Relaxed crystal structures

Ni(VO)2(PO4)2·4H2O (I4/m), relaxed in r2SCAN+U:
{"group": "I4/m", "cell": {"a": 6.244, "c": 13.287}, "sites": [["Ni", "2a", 0, 0, 0], ["V", "4e", 0, 0, 0.2758], ["H", "16i", 0.1505, 0.3179, 0.4405], ["P", "4d", 0, 0.5, 0.25], ["O", "4e", 0, 0, 0.1552], ["O", "8h", 0.2004, 0.7406, 0], ["O", "16i", 0.025, 0.3026, 0.3184]]}

NiO(OH) (Cm), relaxed in r2SCANh:
{"group": "Cm", "cell": {"a": 5.265, "b": 2.785, "c": 4.558, "beta": 104.56}, "sites": [["Ni", "2a", 0, 0, 0], ["O", "2a", 0.398, 0, 0.2157], ["O", "2a", 0.5981, 0, 0.7735], ["H", "2a", 0.5135, 0, 0.542]]}

BaDy2NiO5 (Immm), relaxed in r2SCAN+U:
{"group": "Immm", "cell": {"a": 3.765, "b": 5.753, "c": 11.34}, "sites": [["Ba", "2a", 0, 0, 0], ["Dy", "4j", 0.5, 0, 0.2971], ["Ni", "2c", 0.5, 0.5, 0], ["O", "2d", 0.5, 0, 0.5], ["O", "8l", 0, 0.24, 0.3504]]}

Pr2NiO4 (I4/mmm), relaxed in r2SCAN+U:
{"group": "I4/mmm", "cell": {"a": 3.85, "c": 12.442}, "sites": [["Pr", "4e", 0, 0, 0.3645], ["Ni", "2a", 0, 0, 0], ["O", "4c", 0, 0.5, 0], ["O", "4e", 0, 0, 0.1767]]}

KNiSbO4 (Cm), relaxed in r2SCAN+U:
{"group": "Cm", "cell": {"a": 12.429, "b": 3.111, "c": 5.236, "beta": 92.86}, "sites": [["K", "2a", 0, 0, 0], ["Ni", "2a", 0.2515, 0, 0.0868], ["Sb", "2a", 0.7484, 0, 0.5829], ["O", "2a", 0.1626, 0, 0.4207], ["O", "2a", 0.3362, 0, 0.7503], ["O", "2a", 0.6691, 0, 0.894], ["O", "2a", 0.8297, 0, 0.2768]]}

Li2NiSnO4 (P2/m), relaxed in r2SCAN+U:
{"group": "P2/m", "cell": {"a": 5.159, "b": 3.066, "c": 5.21, "beta": 108.76}, "sites": [["Li", "1a", 0, 0, 0], ["Li", "1f", 0, 0.5, 0.5], ["Ni", "1e", 0.5, 0.5, 0], ["Sn", "1g", 0.5, 0, 0.5], ["O", "2m", 0.2712, 0, 0.7527], ["O", "2n", 0.2627, 0.5, 0.2625]]}

Na2NiTiO4 (P2/m), relaxed in r2SCAN+U:
{"group": "P2/m", "cell": {"a": 5.212, "b": 3.019, "c": 5.597, "beta": 108.19}, "sites": [["Na", "1a", 0, 0, 0], ["Na", "1e", 0.5, 0.5, 0], ["Ni", "1f", 0, 0.5, 0.5], ["Ti", "1g", 0.5, 0, 0.5], ["O", "2m", 0.253, 0, 0.6993], ["O", "2n", 0.2822, 0.5, 0.2962]]}

BaPr2NiO5 (Immm), relaxed in r2SCAN+U:
{"group": "Immm", "cell": {"a": 3.855, "b": 5.986, "c": 11.835}, "sites": [["Ba", "2a", 0, 0, 0], ["Pr", "4j", 0.5, 0, 0.2976], ["Ni", "2c", 0.5, 0.5, 0], ["O", "2d", 0.5, 0, 0.5], ["O", "8l", 0, 0.2418, 0.3571]]}
